Relaxed structures: P42/mnm CrO2(110) on P6/mmm HfB2(10-11)

3 cells of CrO2(110) on 4 of HfB2(10-11), with [1-10] along [1-210]; the film is strained by +0.9% and +0.5% in the plane and −0.8% along its normal. The learned potential PET-MAD placed the film on the substrate, for up to three pairs of terminations. DFT then relaxed up to 6 Å on each side of the interface, with the rest of the substrate held and the rest of the film rigid, and the same atoms of each slab alone.

The interface (48 B, 24 Cr, 24 Hf and 48 O atoms), relaxed in r2SCAN+rVV10:
144
Lattice="-6.2656 0 0 0 -8.8179 0 0 0 38.4" pbc="T T F"
B -6.264 -6.543 7.007
B -3.131 -6.543 7.007
B -4.697 -2.134 7.007
B -1.564 -2.134 7.007
Hf -4.698 -8.393 7.264
Hf -1.565 -8.393 7.264
Hf -6.265 -3.984 7.264
Hf -3.132 -3.984 7.264
B -4.697 -5.916 7.487
B -1.565 -5.916 7.487
B -6.264 -1.507 7.487
B -3.131 -1.507 7.487
B -4.699 -4.773 9.017
B -1.566 -4.773 9.017
B -3.133 -0.364 9.017
B 0 -0.364 9.017
Hf -3.133 -6.69 9.403
Hf -0.001 -6.69 9.403
Hf -4.7 -2.281 9.403
Hf -1.567 -2.281 9.403
B -4.7 -8.605 9.703
B -1.567 -8.605 9.703
B -3.133 -4.196 9.703
B -0.001 -4.196 9.703
B -4.699 -7.491 11.153
B -1.566 -7.491 11.153
B -3.132 -3.082 11.153
B 0 -3.082 11.153
Hf -4.699 -5.002 11.504
Hf -1.566 -5.002 11.504
Hf -3.133 -0.593 11.504
Hf 0 -0.593 11.504
B -3.133 -6.935 11.853
B 0 -6.935 11.853
B -4.699 -2.526 11.853
B -1.566 -2.526 11.853
B -3.133 -5.822 13.279
B 0 -5.822 13.279
B -4.699 -1.413 13.279
B -1.566 -1.413 13.279
Hf -4.699 -7.769 13.638
Hf -1.566 -7.759 13.647
Hf -3.127 -3.336 13.623
Hf -0.006 -3.336 13.623
B -4.699 -5.243 13.963
B -1.566 -5.247 13.969
B -3.128 -0.856 14.01
B -0.005 -0.856 14.01
B -4.699 -4.149 15.424
B -1.566 -4.135 15.406
B -6.263 -8.564 15.481
B -3.135 -8.565 15.481
Hf -6.26 -6.076 15.69
Hf -3.139 -6.077 15.691
Hf -4.699 -1.653 15.786
Hf -1.566 -1.643 15.847
B -6.26 -3.571 16.115
B -3.138 -3.571 16.115
B -4.699 -8.016 16.183
B -1.567 -8.012 16.2
B -1.567 -6.787 17.467
B -6.226 -2.464 17.543
B -3.171 -2.464 17.544
B -4.699 -6.892 17.61
Hf -4.7 -4.378 17.896
B -6.25 -6.24 18.012
B -3.149 -6.239 18.013
Hf -1.567 -4.462 17.968
B -4.699 -1.912 18.176
Hf -3.109 -8.791 18.348
Hf -0.022 -8.792 18.346
B -1.565 -2.014 18.264
O -1.563 -7.992 19.574
O -1.561 -1.841 19.639
O -1.561 -4.814 19.86
O -3.478 -0.306 20.549
O -5.914 -0.308 20.552
O -5.892 -3.413 20.825
O -3.491 -3.409 20.832
O -5.907 -6.275 20.939
O -3.484 -6.273 20.939
Cr -4.694 -1.887 20.881
Cr -1.562 -6.287 21.081
Cr -1.56 -3.378 21.094
Cr -1.562 -0.417 21.06
Cr -4.697 -7.685 21.154
Cr -4.692 -4.8 21.232
O -1.563 -7.787 22.221
O -1.559 -1.879 22.225
O -1.56 -4.84 22.274
O -4.697 -1.862 22.825
O -4.696 -7.788 22.909
O -4.695 -4.835 22.956
O -2.798 -6.309 24.144
O -0.327 -6.311 24.143
O -2.798 -3.358 24.135
O -0.326 -3.357 24.134
Cr -4.696 -0.452 24.13
O -2.797 -0.428 24.135
O -0.327 -0.427 24.135
Cr -1.563 -7.78 24.155
Cr -4.696 -6.314 24.212
Cr -1.562 -4.835 24.168
Cr -4.694 -3.326 24.15
Cr -1.562 -1.893 24.154
O -4.695 -7.773 25.37
O -4.695 -4.834 25.37
O -4.695 -1.895 25.37
O -1.562 -7.773 26.021
O -1.562 -4.834 26.021
O -1.562 -1.895 26.021
Cr -4.695 -7.773 27.241
O -5.932 -6.303 27.241
O -3.458 -6.303 27.241
Cr -1.562 -6.303 27.241
Cr -4.695 -4.834 27.241
O -5.932 -3.364 27.241
O -3.458 -3.364 27.241
Cr -1.562 -3.364 27.241
Cr -4.695 -1.895 27.241
O -5.932 -0.425 27.241
O -3.458 -0.425 27.241
Cr -1.562 -0.425 27.241
O -1.562 -7.773 28.462
O -1.562 -4.834 28.462
O -1.562 -1.895 28.462
O -4.695 -7.773 29.113
O -4.695 -4.834 29.113
O -4.695 -1.895 29.113
Cr -1.562 -7.773 30.333
Cr -4.695 -6.303 30.333
O -2.799 -6.303 30.333
O -0.326 -6.303 30.333
Cr -1.562 -4.834 30.333
Cr -4.695 -3.364 30.333
O -2.799 -3.364 30.333
O -0.326 -3.364 30.333
Cr -1.562 -1.895 30.333
Cr -4.695 -0.425 30.333
O -2.799 -0.425 30.333
O -0.326 -0.425 30.333
O -4.695 -7.773 31.553
O -4.695 -4.834 31.553
O -4.695 -1.895 31.553

The strained slab of P42/mnm CrO2(110) alone (24 Cr and 48 O atoms), relaxed in r2SCAN+rVV10:
72
Lattice="-6.2656 0 0 0 -8.8179 0 0 0 25.6" pbc="T T F"
O -1.548 -8.235 6.983
O -1.548 -5.296 6.983
O -1.548 -2.357 6.983
O -5.874 -6.762 8.04
O -3.487 -6.762 8.04
Cr -1.548 -6.775 8.003
O -5.874 -3.823 8.04
O -3.487 -3.823 8.04
Cr -1.548 -3.836 8.003
O -5.874 -0.883 8.04
O -3.487 -0.883 8.04
Cr -1.548 -0.896 8.003
Cr -4.681 -8.229 8.283
Cr -4.681 -5.289 8.283
Cr -4.681 -2.35 8.283
O -1.548 -8.23 9.349
O -1.548 -5.291 9.349
O -1.548 -2.352 9.349
O -4.681 -8.229 10.041
O -4.681 -5.289 10.041
O -4.681 -2.35 10.041
Cr -1.548 -8.223 11.203
O -2.784 -6.757 11.237
O -0.313 -6.757 11.237
Cr -1.548 -5.284 11.203
O -2.784 -3.818 11.237
O -0.313 -3.818 11.237
Cr -1.548 -2.345 11.203
O -2.784 -0.879 11.237
O -0.313 -0.879 11.237
Cr -4.681 -6.76 11.294
Cr -4.681 -3.821 11.294
Cr -4.681 -0.881 11.294
O -4.681 -8.228 12.475
O -4.681 -5.289 12.475
O -4.681 -2.349 12.475
O -1.548 -8.228 13.125
O -1.548 -5.289 13.125
O -1.548 -2.349 13.125
Cr -4.681 -8.228 14.346
O -5.918 -6.758 14.346
O -3.444 -6.758 14.346
Cr -1.548 -6.758 14.346
Cr -4.681 -5.289 14.346
O -5.918 -3.819 14.346
O -3.444 -3.819 14.346
Cr -1.548 -3.819 14.346
Cr -4.681 -2.349 14.346
O -5.918 -0.88 14.346
O -3.444 -0.88 14.346
Cr -1.548 -0.88 14.346
O -1.548 -8.228 15.566
O -1.548 -5.289 15.566
O -1.548 -2.349 15.566
O -4.681 -8.228 16.217
O -4.681 -5.289 16.217
O -4.681 -2.349 16.217
Cr -1.548 -8.228 17.437
Cr -4.681 -6.758 17.437
O -2.785 -6.758 17.437
O -0.311 -6.758 17.437
Cr -1.548 -5.289 17.437
Cr -4.681 -3.819 17.437
O -2.785 -3.819 17.437
O -0.311 -3.819 17.437
Cr -1.548 -2.349 17.437
Cr -4.681 -0.88 17.437
O -2.785 -0.88 17.437
O -0.311 -0.88 17.437
O -4.681 -8.228 18.658
O -4.681 -5.289 18.658
O -4.681 -2.349 18.658
